Relaxed structures from a DFT study of Si(nPr)(OMe)3 adsorbed on TiN(111), with a full layer of NH in the places of the next N

They can include metastable forms and reference structures, such as a clean host or a free molecule. Learned potentials proposed many of the starting structures, and made any amorphous part.

A slab (C6H35N76O22SiTi76), relaxed in rev-vdW-DF2 with the first 76 atoms held:
216
Lattice="13.0385 0 0 -6.5193 11.2917 0 0 0 34.0476" pbc="T T F"
O 1.715 0.198 5.007
O 6.863 0.792 5.007
O 12.009 1.387 5.007
O 4.118 1.981 5.007
O 9.264 2.576 5.007
O 1.373 3.169 5.007
O 6.519 3.764 5.007
O -1.373 4.358 5.007
O 3.774 4.953 5.007
O 8.921 5.547 5.007
O 1.029 6.142 5.007
O 6.177 6.735 5.007
O -1.715 7.329 5.007
O 3.431 7.924 5.007
O -4.46 8.518 5.007
O 0.686 9.113 5.007
O 5.833 9.707 5.007
O -2.059 10.301 5.007
O 3.088 10.895 5.007
Ti 3.431 0.397 5.958
Ti 8.578 0.99 5.958
Ti 0.686 1.585 5.958
Ti 5.833 2.179 5.958
Ti 10.979 2.773 5.958
Ti 3.088 3.368 5.958
Ti 8.234 3.962 5.958
Ti 0.344 4.556 5.958
Ti 5.49 5.15 5.958
Ti -2.401 5.745 5.958
Ti 2.745 6.339 5.958
Ti 7.892 6.934 5.958
Ti 0 7.527 5.958
Ti 5.147 8.122 5.958
Ti -2.745 8.716 5.958
Ti 2.401 9.311 5.958
Ti -5.49 9.905 5.958
Ti -0.344 10.5 5.958
Ti 4.804 11.094 5.958
N 0 0 7.18
N 5.147 0.595 7.18
N 10.293 1.189 7.18
N 2.401 1.782 7.18
N 7.549 2.377 7.18
N -0.344 2.971 7.18
N 4.804 3.566 7.18
N 9.951 4.16 7.18
N 2.059 4.755 7.18
N 7.205 5.348 7.18
N -0.686 5.943 7.18
N 4.46 6.537 7.18
N -3.431 7.132 7.18
N 1.715 7.726 7.18
N 6.863 8.321 7.18
N -1.029 8.915 7.18
N 4.118 9.508 7.18
N -3.774 10.103 7.18
N 1.373 10.697 7.18
Ti 1.715 0.198 8.401
Ti 6.863 0.792 8.401
Ti 12.009 1.387 8.401
Ti 4.118 1.981 8.401
Ti 9.264 2.576 8.401
Ti 1.373 3.169 8.401
Ti 6.519 3.764 8.401
Ti -1.373 4.358 8.401
Ti 3.774 4.953 8.401
Ti 8.921 5.547 8.401
Ti 1.029 6.142 8.401
Ti 6.177 6.735 8.401
Ti -1.715 7.329 8.401
Ti 3.431 7.924 8.401
Ti -4.46 8.518 8.401
Ti 0.686 9.113 8.401
Ti 5.833 9.707 8.401
Ti -2.059 10.301 8.401
Ti 3.088 10.895 8.401
N 3.431 0.397 9.624
N 8.578 0.991 9.622
N 0.687 1.585 9.624
N 5.833 2.179 9.623
N 10.981 2.773 9.623
N 3.088 3.367 9.623
N 8.234 3.962 9.622
N 0.344 4.556 9.623
N 5.49 5.151 9.623
N -2.402 5.745 9.622
N 2.745 6.34 9.622
N 7.892 6.934 9.623
N 0.001 7.528 9.622
N 5.148 8.123 9.622
N -2.744 8.716 9.622
N 2.402 9.311 9.623
N -5.489 9.905 9.623
N -0.342 10.499 9.623
N 4.805 11.094 9.623
Ti 5.15 0.593 10.846
Ti 10.294 1.189 10.846
Ti 7.55 2.377 10.848
Ti -0.341 2.97 10.849
Ti 4.806 3.567 10.846
Ti 9.949 4.16 10.844
Ti 2.06 4.754 10.848
Ti 7.207 5.349 10.848
Ti -0.686 5.946 10.845
Ti 4.463 6.538 10.845
Ti -3.432 7.131 10.847
Ti 1.715 7.727 10.847
Ti 6.864 8.321 10.849
Ti -1.028 8.916 10.849
Ti 4.119 9.508 10.846
Ti -3.772 10.102 10.848
Ti 1.375 10.699 10.848
Ti 0.002 0.001 10.851
Ti 2.403 1.784 10.853
N 1.714 0.199 12.07
N 6.862 0.792 12.067
N 12.012 1.387 12.068
N 4.119 1.983 12.066
N 9.263 2.575 12.065
N 1.373 3.169 12.073
N 6.519 3.764 12.067
N -1.372 4.358 12.06
N 3.777 4.951 12.064
N 8.921 5.546 12.066
N 1.027 6.143 12.064
N 6.177 6.736 12.067
N -1.713 7.328 12.067
N 3.433 7.926 12.063
N -4.461 8.518 12.066
N 0.686 9.111 12.068
N 5.834 9.706 12.066
N -2.057 10.301 12.065
N 3.088 10.896 12.065
Ti 3.434 0.39 13.291
Ti 8.576 0.992 13.298
Ti 0.686 1.589 13.319
Ti 5.83 2.18 13.299
Ti 10.978 2.772 13.291
Ti 3.087 3.375 13.306
Ti 8.235 3.963 13.296
Ti 0.35 4.558 13.295
Ti 5.49 5.152 13.297
Ti -2.399 5.744 13.292
Ti 2.751 6.343 13.282
Ti 7.893 6.934 13.3
Ti 0.001 7.521 13.314
Ti 5.149 8.124 13.301
Ti -2.743 8.712 13.291
Ti 2.402 9.313 13.295
Ti -5.487 9.906 13.3
Ti -0.342 10.498 13.298
Ti 4.801 11.095 13.292
N 5.145 0.593 14.382
N 10.293 1.19 14.38
N 2.408 1.78 14.377
N 7.549 2.378 14.381
N -0.348 2.975 14.381
N 4.803 3.566 14.385
N 9.954 4.16 14.373
N 2.062 4.759 14.378
N 7.207 5.348 14.381
N -0.684 5.94 14.381
N 4.46 6.538 14.379
N -3.43 7.13 14.38
N 1.721 7.724 14.372
N 6.864 8.322 14.384
N -1.03 8.914 14.383
N 4.118 9.51 14.381
N -3.771 10.101 14.379
N 1.373 10.697 14.381
N 6.516 11.291 14.381
H 5.151 0.589 15.406
H 10.29 1.181 15.404
H 2.493 1.756 15.395
H 7.546 2.377 15.405
H -0.409 3.05 15.399
H 4.805 3.578 15.409
H 9.957 4.159 15.394
H 2.065 4.871 15.397
H 7.2 5.347 15.405
H -0.735 5.838 15.4
H 4.445 6.524 15.403
H -3.413 7.13 15.404
H 1.756 7.709 15.393
H 6.868 8.316 15.408
H -1.044 8.919 15.407
H 4.12 9.511 15.405
H -3.749 10.069 15.402
H 1.377 10.697 15.405
H 6.485 11.261 15.402
H 1.57 2.965 16.689
H 1.649 0.29 16.803
H 0.3 7.37 17.102
H -0.431 1.643 17.296
O -1.027 4.723 17.43
H 10.488 3.304 17.548
H 9.979 5.02 17.497
O 1.419 5.711 17.71
H 1.968 7.691 17.677
C 1.226 0.355 17.818
C 1.271 2.908 17.75
C 1.063 7.089 17.846
C -2.311 4.321 17.902
C 0.425 1.646 17.994
H -5.92 10.755 17.978
Si 0.415 4.499 18.186
H 2.213 2.85 18.328
H 2.062 0.312 18.534
H 0.676 7.308 18.855
H -0.01 1.67 19.009
H -2.359 4.342 19.001
O 0.057 4.592 19.799
H 1.897 5.066 20.686
H 1.394 3.352 20.828
C 1.031 4.394 20.817
H 0.562 4.609 21.787

A slab (C6H35N76O22SiTi76), relaxed in vdW-DF2 with the first 76 atoms held:
216
Lattice="13.3432 0 0 -6.6716 11.5556 0 0 0 34.8432" pbc="T T F"
O 1.756 0.203 5.124
O 7.023 0.811 5.124
O 12.289 1.419 5.124
O 4.214 2.027 5.124
O 9.48 2.636 5.124
O 1.405 3.243 5.124
O 6.671 3.852 5.124
O -1.405 4.46 5.124
O 3.862 5.069 5.124
O 9.13 5.676 5.124
O 1.054 6.285 5.124
O 6.321 6.893 5.124
O -1.756 7.5 5.124
O 3.511 8.109 5.124
O -4.564 8.717 5.124
O 0.702 9.326 5.124
O 5.97 9.933 5.124
O -2.107 10.542 5.124
O 3.16 11.15 5.124
Ti 3.511 0.406 6.098
Ti 8.778 1.014 6.098
Ti 0.702 1.622 6.098
Ti 5.97 2.23 6.098
Ti 11.236 2.838 6.098
Ti 3.16 3.446 6.098
Ti 8.427 4.055 6.098
Ti 0.351 4.663 6.098
Ti 5.618 5.271 6.098
Ti -2.457 5.879 6.098
Ti 2.809 6.487 6.098
Ti 8.076 7.096 6.098
Ti 0 7.703 6.098
Ti 5.267 8.312 6.098
Ti -2.809 8.92 6.098
Ti 2.458 9.529 6.098
Ti -5.618 10.136 6.098
Ti -0.352 10.745 6.098
Ti 4.916 11.353 6.098
N 0 0 7.348
N 5.268 0.609 7.348
N 10.534 1.216 7.348
N 2.458 1.824 7.348
N 7.725 2.433 7.348
N -0.352 3.041 7.348
N 4.916 3.649 7.348
N 10.183 4.257 7.348
N 2.107 4.866 7.348
N 7.373 5.473 7.348
N -0.702 6.082 7.348
N 4.564 6.69 7.348
N -3.511 7.299 7.348
N 1.756 7.906 7.348
N 7.023 8.515 7.348
N -1.054 9.123 7.348
N 4.214 9.73 7.348
N -3.862 10.339 7.348
N 1.405 10.947 7.348
Ti 1.756 0.203 8.597
Ti 7.023 0.811 8.597
Ti 12.289 1.419 8.597
Ti 4.214 2.027 8.597
Ti 9.48 2.636 8.597
Ti 1.405 3.243 8.597
Ti 6.671 3.852 8.597
Ti -1.405 4.46 8.597
Ti 3.862 5.069 8.597
Ti 9.13 5.676 8.597
Ti 1.054 6.285 8.597
Ti 6.321 6.893 8.597
Ti -1.756 7.5 8.597
Ti 3.511 8.109 8.597
Ti -4.564 8.717 8.597
Ti 0.702 9.326 8.597
Ti 5.97 9.933 8.597
Ti -2.107 10.542 8.597
Ti 3.16 11.15 8.597
N 3.511 0.406 9.847
N 8.778 1.014 9.846
N 0.703 1.622 9.847
N 5.969 2.23 9.847
N 11.237 2.838 9.847
N 3.161 3.446 9.847
N 8.427 4.055 9.847
N 0.351 4.663 9.847
N 5.618 5.271 9.847
N -2.458 5.879 9.847
N 2.809 6.488 9.846
N 8.076 7.095 9.847
N 0 7.704 9.847
N 5.268 8.312 9.847
N -2.809 8.919 9.847
N 2.458 9.529 9.846
N -5.618 10.136 9.847
N -0.351 10.745 9.847
N 4.917 11.353 9.847
Ti 0.002 0.001 11.103
Ti 5.27 0.607 11.099
Ti 10.534 1.216 11.1
Ti 2.459 1.825 11.104
Ti 7.725 2.433 11.102
Ti -0.35 3.039 11.102
Ti 4.918 3.649 11.1
Ti 10.182 4.258 11.099
Ti 2.109 4.865 11.098
Ti 7.374 5.474 11.1
Ti -0.703 6.083 11.1
Ti 4.568 6.692 11.1
Ti -3.512 7.297 11.102
Ti 1.756 7.907 11.099
Ti 7.024 8.515 11.102
Ti -1.052 9.125 11.102
Ti 4.215 9.73 11.099
Ti -3.861 10.338 11.1
Ti 1.407 10.949 11.1
N 1.755 0.202 12.347
N 7.022 0.811 12.346
N 12.291 1.42 12.347
N 4.215 2.028 12.344
N 9.48 2.635 12.345
N 1.405 3.243 12.348
N 6.671 3.852 12.346
N -1.405 4.461 12.342
N 3.864 5.067 12.344
N 9.13 5.676 12.347
N 1.053 6.286 12.342
N 6.321 6.893 12.347
N -1.755 7.499 12.347
N 3.513 8.11 12.344
N -4.565 8.717 12.346
N 0.702 9.325 12.345
N 5.969 9.932 12.345
N -2.106 10.541 12.345
N 3.16 11.151 12.344
Ti 3.513 0.4 13.605
Ti 8.776 1.016 13.614
Ti 0.702 1.624 13.629
Ti 5.966 2.231 13.616
Ti 11.237 2.837 13.611
Ti 3.158 3.451 13.619
Ti 8.427 4.056 13.61
Ti 0.359 4.665 13.607
Ti 5.618 5.272 13.612
Ti -2.453 5.878 13.62
Ti 2.812 6.49 13.605
Ti 8.076 7.095 13.616
Ti -0.002 7.699 13.622
Ti 5.267 8.313 13.619
Ti -2.808 8.917 13.609
Ti 2.458 9.531 13.608
Ti -5.615 10.136 13.615
Ti -0.351 10.745 13.615
Ti 4.914 11.355 13.607
N 5.265 0.607 14.695
N 10.534 1.217 14.694
N 2.462 1.821 14.689
N 7.725 2.433 14.694
N -0.352 3.043 14.693
N 4.914 3.649 14.698
N 10.185 4.255 14.691
N 2.109 4.869 14.692
N 7.374 5.472 14.695
N -0.699 6.081 14.692
N 4.563 6.69 14.695
N -3.511 7.297 14.696
N 1.757 7.907 14.684
N 7.023 8.515 14.698
N -1.052 9.122 14.695
N 4.213 9.732 14.695
N -3.861 10.338 14.694
N 1.405 10.947 14.695
N 6.669 11.554 14.692
H 5.266 0.605 15.714
H 10.533 1.211 15.714
H 2.514 1.797 15.705
H 7.722 2.434 15.714
H -0.372 3.112 15.709
H 4.912 3.66 15.717
H 10.17 4.24 15.708
H 2.131 4.933 15.71
H 7.369 5.47 15.714
H -0.677 6.006 15.709
H 4.557 6.669 15.714
H -3.506 7.306 15.716
H 1.765 7.91 15.701
H 7.027 8.513 15.717
H -1.058 9.118 15.715
H 4.214 9.739 15.715
H -3.848 10.325 15.713
H 1.407 10.947 15.714
H 6.647 11.532 15.71
H 1.558 0.233 17.308
H 1.818 2.881 17.259
H -2.642 5.434 17.639
H -0.397 1.82 17.652
H 0.934 7.438 17.732
O -0.642 4.969 17.789
H 2.715 7.501 17.805
H 11.031 3.717 17.973
C -2.013 4.744 18.203
O 1.926 5.631 18.152
C 1.044 0.324 18.269
C 1.404 2.873 18.273
C 1.82 7.074 18.26
H -6.368 11.076 18.332
C 0.385 1.711 18.414
Si 0.732 4.586 18.628
H 2.257 2.696 18.943
H 1.784 0.162 19.06
H -2.132 4.928 19.272
H 1.765 7.381 19.308
H -0.12 1.769 19.386
O 0.323 4.783 20.231
H 2.158 5.095 21.215
C 1.229 4.528 21.329
H 1.469 3.462 21.4
H 0.731 4.84 22.247
